Relaxed structures from a DFT study of the aqueous equilibrium [In(H2O)6]³⁺ + N2H4 ⇌ [In(N2H5)(OH)(H2O)4]³⁺ + H2O; ligand, in any protonation state: hydrazine

They can include metastable forms and fragments. Learned potentials proposed many of the starting structures.

A dissolved species (14 H, 1 In, 2 N and 5 O atoms, charge +3, singlet), relaxed in B3LYP-D4 in a continuum of water:
22
pbc="F F F"
In -0.414 -0.106 0.007
N 1.093 1.479 0.514
N 2.426 0.928 0.458
H 1.003 2.334 -0.05
H 0.905 1.751 1.486
H 3.072 1.566 0.933
H 2.704 0.897 -0.527
O -1.946 1.301 -0.719
O 1.17 -1.42 0.829
O 0.366 -0.321 -2.057
O -1.338 0.046 2.012
O -1.794 -1.777 -0.386
H -1.611 2.065 -1.222
H -2.649 0.904 -1.264
H 1.957 -0.799 0.83
H 1.41 -2.186 0.28
H -0.3 -0.258 -2.764
H 0.871 -1.136 -2.23
H -2.307 0.14 2.02
H -1.132 -0.689 2.618
H -1.545 -2.344 -1.138
H -1.939 -2.375 0.369

A dissolved species (16 H, 1 In, 2 N and 6 O atoms, charge +3, singlet), relaxed in B3LYP-D4 in a continuum of water:
25
pbc="F F F"
In -0.365 -0.113 -0.08
N 1.555 -0.474 1.025
N 2.338 0.725 1.172
H 1.278 -0.785 1.964
H 2.094 -1.245 0.611
H 3.097 0.55 1.837
H 2.768 0.926 0.266
O 0.646 1.263 -1.613
O -0.965 -2.258 0.45
O -2.146 0.106 -1.356
O -1.908 -0.022 1.602
O 0.37 -1.528 -1.761
O -0.083 1.879 1.072
H -0.25 2.708 0.595
H -2.755 -0.473 1.445
H -2.938 0.432 -0.892
H -0.388 -2.928 0.046
H 0.538 0.998 -2.542
H 1.224 -1.299 -2.166
H -1.012 -2.474 1.397
H -2.125 0.889 1.862
H -2.02 0.691 -2.125
H 0.411 2.205 -1.577
H -0.256 -1.618 -2.5
H 0.895 1.846 1.267

A dissolved species (14 H, 1 In, 2 N and 5 O atoms, charge +3, singlet), relaxed in B3LYP-D4 in a continuum of water:
22
pbc="F F F"
In -0.327 0.02 0.469
N 0.729 -0.137 -1.646
N 1.437 1.098 -1.857
H 1.374 -0.924 -1.783
H 0 -0.213 -2.366
H 2.417 0.998 -1.556
H 0.96 1.809 -1.207
O -1.24 0.146 2.487
O -0.54 -2.181 0.359
O 1.568 -0.454 1.547
O -2.38 0.02 -0.412
O -0.054 2.04 0.084
H 2.101 0.327 1.78
H -2.198 0.319 2.483
H -0.058 -2.681 1.042
H 0.366 2.501 0.826
H -2.608 0.84 -0.884
H 1.428 1.396 -2.844
H 2.173 -1.062 1.086
H -2.579 -0.708 -1.027
H -1.113 -0.641 3.047
H -1.455 -2.514 0.374

A dissolved species (16 H, 1 In, 2 N and 6 O atoms, charge +3, singlet), relaxed in B3LYP-D4 in a continuum of water:
25
pbc="F F F"
In -0.225 -0.323 0.356
N 0.311 1.126 -1.568
N 1.711 0.917 -1.805
H 0.137 2.133 -1.473
H -0.197 0.801 -2.396
H 2.255 1.533 -1.184
H 1.902 -0.085 -1.497
O -1.328 -2.244 0.983
O 1.439 -1.307 -0.392
O -1.878 -0.814 -1.233
O 0.019 -0.528 2.635
O 1.344 1.324 1.001
O -1.832 1.025 1.012
H 1.99 1.089 -2.782
H -0.747 -2.974 1.258
H -1.881 -2.596 0.264
H 1.191 -2.165 -0.767
H -1.549 -1.233 -2.046
H -2.434 -0.072 -1.526
H 0.938 -0.557 2.951
H -0.423 -1.298 3.032
H 2.081 0.988 1.538
H 0.962 2.056 1.514
H -1.617 1.567 1.792
H -2.167 1.64 0.336

A dissolved species with 12 outer waters (38 H, 1 In, 2 N and 17 O atoms, charge +3, singlet), relaxed in B3LYP-D4 in a continuum of water:
58
pbc="F F F"
In -0.095 0.542 -0.36
N 1.561 1.868 0.411
N 2.667 1.065 0.867
H 1.863 2.581 -0.266
H 1.163 2.368 1.225
H 3.317 1.657 1.393
H 3.169 0.732 0.04
O -0.985 2.047 -1.661
O 0.754 -0.85 1.18
O 1.428 -0.232 -1.754
O -1.574 1.128 1.162
O -1.466 -1.028 -1.11
H -0.444 2.353 -2.455
H -1.852 1.719 -2.011
H 1.657 -0.468 1.325
H 0.831 -1.795 0.858
H 1.913 0.393 -2.362
H 1.181 -1.064 -2.222
H -2.487 1.375 0.816
H -1.691 0.404 1.844
H -0.964 -1.642 -1.71
H -1.812 -1.618 -0.373
O -0.068 3.102 2.515
H -0.734 2.469 2.171
H 0.082 2.831 3.433
O 0.517 -3.335 0.27
H 0.956 -4.096 0.725
H -0.432 -3.362 0.522
O 0.321 -2.617 -2.337
H 0.24 -3.289 -3.03
H 0.492 -3.088 -1.484
O -2.147 -2.661 0.857
H -3.009 -3.102 0.886
H -2.073 -2.122 1.684
O 1.747 -5.421 1.553
H 2.618 -5.183 1.91
H 1.921 -6.184 0.979
O -1.513 -0.926 2.833
H -0.553 -0.994 2.669
H -1.65 -0.873 3.812
O 2.734 1.585 -3.174
H 3.356 1.318 -3.867
H 3.233 2.193 -2.568
O -3.927 1.816 0.198
H -3.895 1.43 -0.708
H -4.67 1.377 0.641
O 0.417 2.908 -3.703
H 0.034 2.638 -4.551
H 1.283 2.435 -3.641
O -3.285 0.745 -2.237
H -3.731 0.595 -3.084
H -2.817 -0.086 -2.005
O -2.034 -0.767 5.505
H -1.782 0.083 5.9
H -1.579 -1.431 6.047
O 4.006 3.334 -1.541
H 4.326 3.018 -0.681
H 3.483 4.125 -1.336

A dissolved species with 12 outer waters (38 H, 1 In, 2 N and 17 O atoms, charge +3, singlet), relaxed in B3LYP-D4 in a continuum of water:
58
pbc="F F F"
In -0.522 0.684 0.657
N 0.685 0.219 -1.301
N 1.475 1.338 -1.734
H 1.302 -0.59 -1.151
H 0.035 -0.024 -2.056
H 2.479 1.126 -1.548
H 1.164 2.163 -1.172
O -1.865 0.753 2.366
O -0.492 -1.579 0.771
O 1.209 0.703 2.007
O -2.401 0.535 -0.541
O -0.149 2.665 0.087
H 1.992 1.235 1.676
H -2.617 0.106 2.242
H 0.387 -1.914 0.467
H 0.152 3.218 0.823
H -2.311 0.87 -1.473
H 1.303 1.505 -2.761
H 1.578 -0.167 2.315
H -2.655 -0.414 -0.632
H -1.43 0.498 3.235
H -1.183 -1.958 0.158
O 2.226 -1.684 2.77
H 2.933 -1.733 3.431
H 1.436 -2.132 3.157
O 2.187 -2.012 0.074
H 2.366 -1.998 1.046
H 2.442 -2.896 -0.23
O -1.251 3.773 -2.033
H -0.819 3.42 -1.199
H -0.538 4.198 -2.532
O 3.848 0.128 -0.79
H 3.462 -0.73 -0.503
H 4.668 -0.082 -1.262
O -2.032 1.471 -3.077
H -1.753 2.38 -2.749
H -2.848 1.618 -3.58
O -3.824 -1.023 1.942
H -3.541 -1.585 1.202
H -3.95 -1.635 2.684
O -0.802 -0.104 4.641
H 0.057 0.3 4.841
H -0.591 -1.015 4.325
O -2.453 -2.175 -0.923
H -3.089 -2.906 -0.906
H -2.192 -2.036 -1.872
O -1.755 -1.419 -3.427
H -1.79 -0.444 -3.373
H -0.854 -1.621 -3.722
O 3.312 2.04 1.099
H 3.994 2.16 1.777
H 3.681 1.384 0.463
O 0.518 1.481 -4.303
H 0.725 0.697 -4.836
H -0.427 1.382 -4.053
O -0.288 -2.499 3.4
H -0.549 -2.299 2.473
H -0.645 -3.375 3.607

A dissolved species with 12 outer waters (40 H, 1 In, 2 N and 18 O atoms, charge +3, singlet), relaxed in B3LYP-D4 in a continuum of water:
61
pbc="F F F"
In 0.193 0.192 -0.279
N -1.544 1.478 0.318
N -2.82 0.85 0.097
H -1.512 2.31 -0.291
H -1.436 1.771 1.304
H -3.564 1.533 0.26
H -2.923 0.107 0.791
O 1.38 2.062 0.32
O 1.558 -1.279 -1.105
O 0.826 1.201 -2.251
O -1.057 -1.506 0.646
O -1.544 -0.398 -1.906
O 1.339 -0.382 1.585
H 1.24 2.855 -0.25
H 1.288 2.362 1.259
H 1.615 -2.115 -0.563
H 1.347 -1.552 -2.037
H 1.024 2.161 -2.142
H 0.121 1.195 -2.938
H -0.636 -2.095 1.316
H -1.441 -2.121 -0.026
H -1.712 -1.371 -1.927
H -2.299 -0.017 -1.373
H 2.119 0.15 1.863
H 0.828 -0.536 2.418
O -1.924 -3.039 -1.421
H -2.747 -3.546 -1.476
H -1.178 -3.655 -1.659
O 0.874 3.865 -1.604
H -0.102 3.936 -1.759
H 1.293 4.653 -1.979
O 3.406 0.993 2.79
H 3.81 0.47 3.501
H 4.151 1.367 2.294
O -0.051 -0.772 3.905
H 0.497 -0.609 4.688
H -0.588 0.051 3.779
O -1.768 3.441 -1.919
H -1.777 2.825 -2.687
H -2.475 4.083 -2.081
O -1.185 1.612 3.251
H -0.326 2.099 3.25
H -1.761 2.094 3.864
O 1.291 2.734 2.957
H 2.095 2.19 3.124
H 1.517 3.641 3.215
O 0.043 -3.166 2.536
H -0.006 -2.443 3.2
H -0.574 -3.851 2.833
O -1.43 1.46 -3.836
H -1.697 0.635 -3.369
H -1.629 1.334 -4.776
O 1.651 -3.568 0.297
H 2.533 -3.895 0.532
H 1.161 -3.474 1.145
O 0.301 -4.424 -2.022
H 0.617 -3.751 -2.66
H 0.808 -4.238 -1.202
O 0.956 -2.141 -3.582
H 1.649 -2.052 -4.255
H 0.172 -1.712 -3.961
